Relaxed surfaces of Co10GaB3 (Fm-3m)

Miller indices refer to the conventional cell with roughly a = 10.4 Å. A slab's termination, or an adsorbate's site, needn't be the most stable one. Unless it was free, the lattice is the bulk crystal's, which may come from another functional.

A (111) slab with Cl added as an adsorbate (12 B, 1 Cl, 40 Co and 4 Ga atoms, net moment 46.4 μB), relaxed in RPBE with the first 28 atoms held:
57
Lattice="7.4267 0 0 -3.7133 6.4317 0 0 0 25.2555" pbc="T T F"
Co 0 0 5.814
B 1.649 0.952 6.588
B 5.777 0.952 6.588
Ga 0 4.288 6.572
B 3.713 4.527 6.588
Co 3.713 0.686 6.916
Co 2.45 2.873 6.916
Co 4.976 2.873 6.916
Co 0 1.989 7.181
Co -1.99 5.437 7.181
Co 1.99 5.437 7.181
Co 1.764 1.019 8.617
Co 5.662 1.019 8.617
Co 3.713 4.394 8.617
Co -1.25 3.566 8.918
Co 1.25 3.566 8.918
Co 0 5.731 8.918
B 0 1.904 9.246
B -2.065 5.48 9.246
B 2.065 5.48 9.246
Ga 3.713 2.144 9.416
Co 0 0 10.039
Co 2.472 0.007 10.932
Co 4.955 0.007 10.932
Co 1.242 2.137 10.932
Co 6.185 2.137 10.932
Co 2.483 4.288 10.932
Co 4.944 4.288 10.932
Co 3.713 2.143 11.81
Ga 3.713 6.428 12.451
B 3.713 0.247 12.625
B 2.069 3.094 12.629
B 5.358 3.094 12.629
Co 0 2.858 12.96
Co -1.232 5 12.954
Co 1.232 5 12.954
Co 1.976 1.145 13.257
Co 5.451 1.145 13.257
Co 3.713 4.14 13.255
Co 3.713 0.076 14.708
Co 1.925 3.17 14.719
Co 5.502 3.17 14.719
Co -2.485 5.73 14.931
Co 2.485 5.73 14.931
Co 0 1.452 14.975
B 2.063 1.201 15.296
B 5.364 1.201 15.296
B 3.713 4.048 15.283
Ga 0 4.255 15.861
Co 3.713 2.134 16.244
Co -2.465 4.272 16.889
Co 2.465 4.272 16.889
Co -1.205 6.369 16.882
Co 1.205 6.369 16.882
Co 1.297 2.125 16.991
Co 6.13 2.125 16.991
Cl 0 1.957 18.836

A (111) slab (12 B, 40 Co and 4 Ga atoms, net moment 52.7 μB), relaxed in r2SCAN with the first 18 atoms held:
56
Lattice="7.3227 0 0 -3.6613 6.3416 0 0 0 25.3494" pbc="T T F"
Co 0 2.002 11.573
Co -1.928 5.341 11.573
Co 1.928 5.341 11.573
Co 3.661 0.697 11.852
Co 2.434 2.822 11.852
Co 4.888 2.822 11.852
B 1.603 0.925 12.174
B 5.72 0.925 12.174
B 3.661 4.491 12.174
Ga 0 4.228 12.36
Co 0 0 12.989
Co -1.208 2.114 13.855
Co 1.208 2.114 13.855
Co -2.434 4.239 13.855
Co 2.434 4.239 13.855
Co -1.227 6.33 13.855
Co 1.227 6.33 13.855
Co 0 4.228 14.721
Co 3.661 2.114 7.045
Co 2.473 0.08 7.92
Co 4.85 0.08 7.92
Co 1.305 2.101 7.92
Co 6.017 2.101 7.92
Co 2.494 4.16 7.92
Co 4.828 4.16 7.92
Co 0 0 8.581
B 0 1.881 9.537
Ga 3.661 2.114 9.458
B -2.032 5.401 9.537
B 2.032 5.401 9.537
Co -1.237 3.513 9.882
Co 1.237 3.513 9.882
Co 0 5.657 9.882
Co 1.698 0.98 10.148
Co 5.625 0.98 10.148
Co 3.661 4.381 10.148
Ga 0 0 15.343
B -1.614 3.296 15.586
B 1.614 3.296 15.586
B 0 6.092 15.586
Co 2.404 1.388 15.865
Co 4.919 1.388 15.865
Co 3.661 3.566 15.865
Co 0 2.205 16.115
Co -1.751 5.239 16.115
Co 1.751 5.239 16.115
Co -1.558 3.328 17.613
Co 1.558 3.328 17.613
Co 0 6.027 17.613
Co 1.281 0.74 17.82
Co 6.041 0.74 17.82
Co 3.661 4.862 17.82
Ga 3.661 2.114 18.059
B 0 2.232 18.1
B -1.729 5.226 18.1
B 1.729 5.226 18.1

A (100) slab (12 B, 40 Co and 4 Ga atoms, net moment 56.3 μB), relaxed in r2SCAN:
56
Lattice="7.3227 0 0 0 7.3227 0 0 0 24.3758" pbc="T T F"
Ga 3.661 0 7.189
B 3.661 3.661 7.507
Co 1.202 1.184 7.866
Co 6.121 1.184 7.866
Co 1.202 6.138 7.866
Co 6.121 6.138 7.866
Co 3.661 1.991 8.342
Co 1.802 3.661 8.327
Co 5.521 3.661 8.327
Co 3.661 5.331 8.342
Co 2.458 0 9.597
Co 4.865 0 9.597
B 2.066 2.041 9.602
B 5.256 2.041 9.602
Co 0 2.453 9.56
Co 0 4.87 9.56
B 2.066 5.282 9.602
B 5.256 5.282 9.602
Co 3.661 1.931 10.816
Co 1.921 3.661 10.799
Co 5.402 3.661 10.799
Co 3.661 5.392 10.816
Co 1.227 1.238 11.337
Co 6.095 1.238 11.337
Co 1.227 6.085 11.337
Co 6.095 6.085 11.337
B 3.661 3.661 11.88
Ga 3.661 0 12.188
Ga 0 3.661 12.188
B 0 0 12.495
Co 2.434 2.424 13.039
Co 4.889 2.424 13.039
Co 2.434 4.899 13.039
Co 4.889 4.899 13.039
Co 1.74 0 13.577
Co 5.582 0 13.577
Co 0 1.731 13.56
Co 0 5.592 13.56
Co 3.661 1.208 14.816
B 1.595 1.62 14.773
B 5.728 1.62 14.773
Co 1.204 3.661 14.778
Co 6.119 3.661 14.778
B 1.595 5.702 14.773
B 5.728 5.702 14.773
Co 3.661 6.114 14.816
Co 1.859 0 16.048
Co 5.463 0 16.048
Co 0 1.67 16.034
Co 0 5.653 16.034
Co 2.459 2.477 16.51
Co 4.863 2.477 16.51
Co 2.459 4.846 16.51
Co 4.863 4.846 16.51
B 0 0 16.869
Ga 0 3.661 17.186
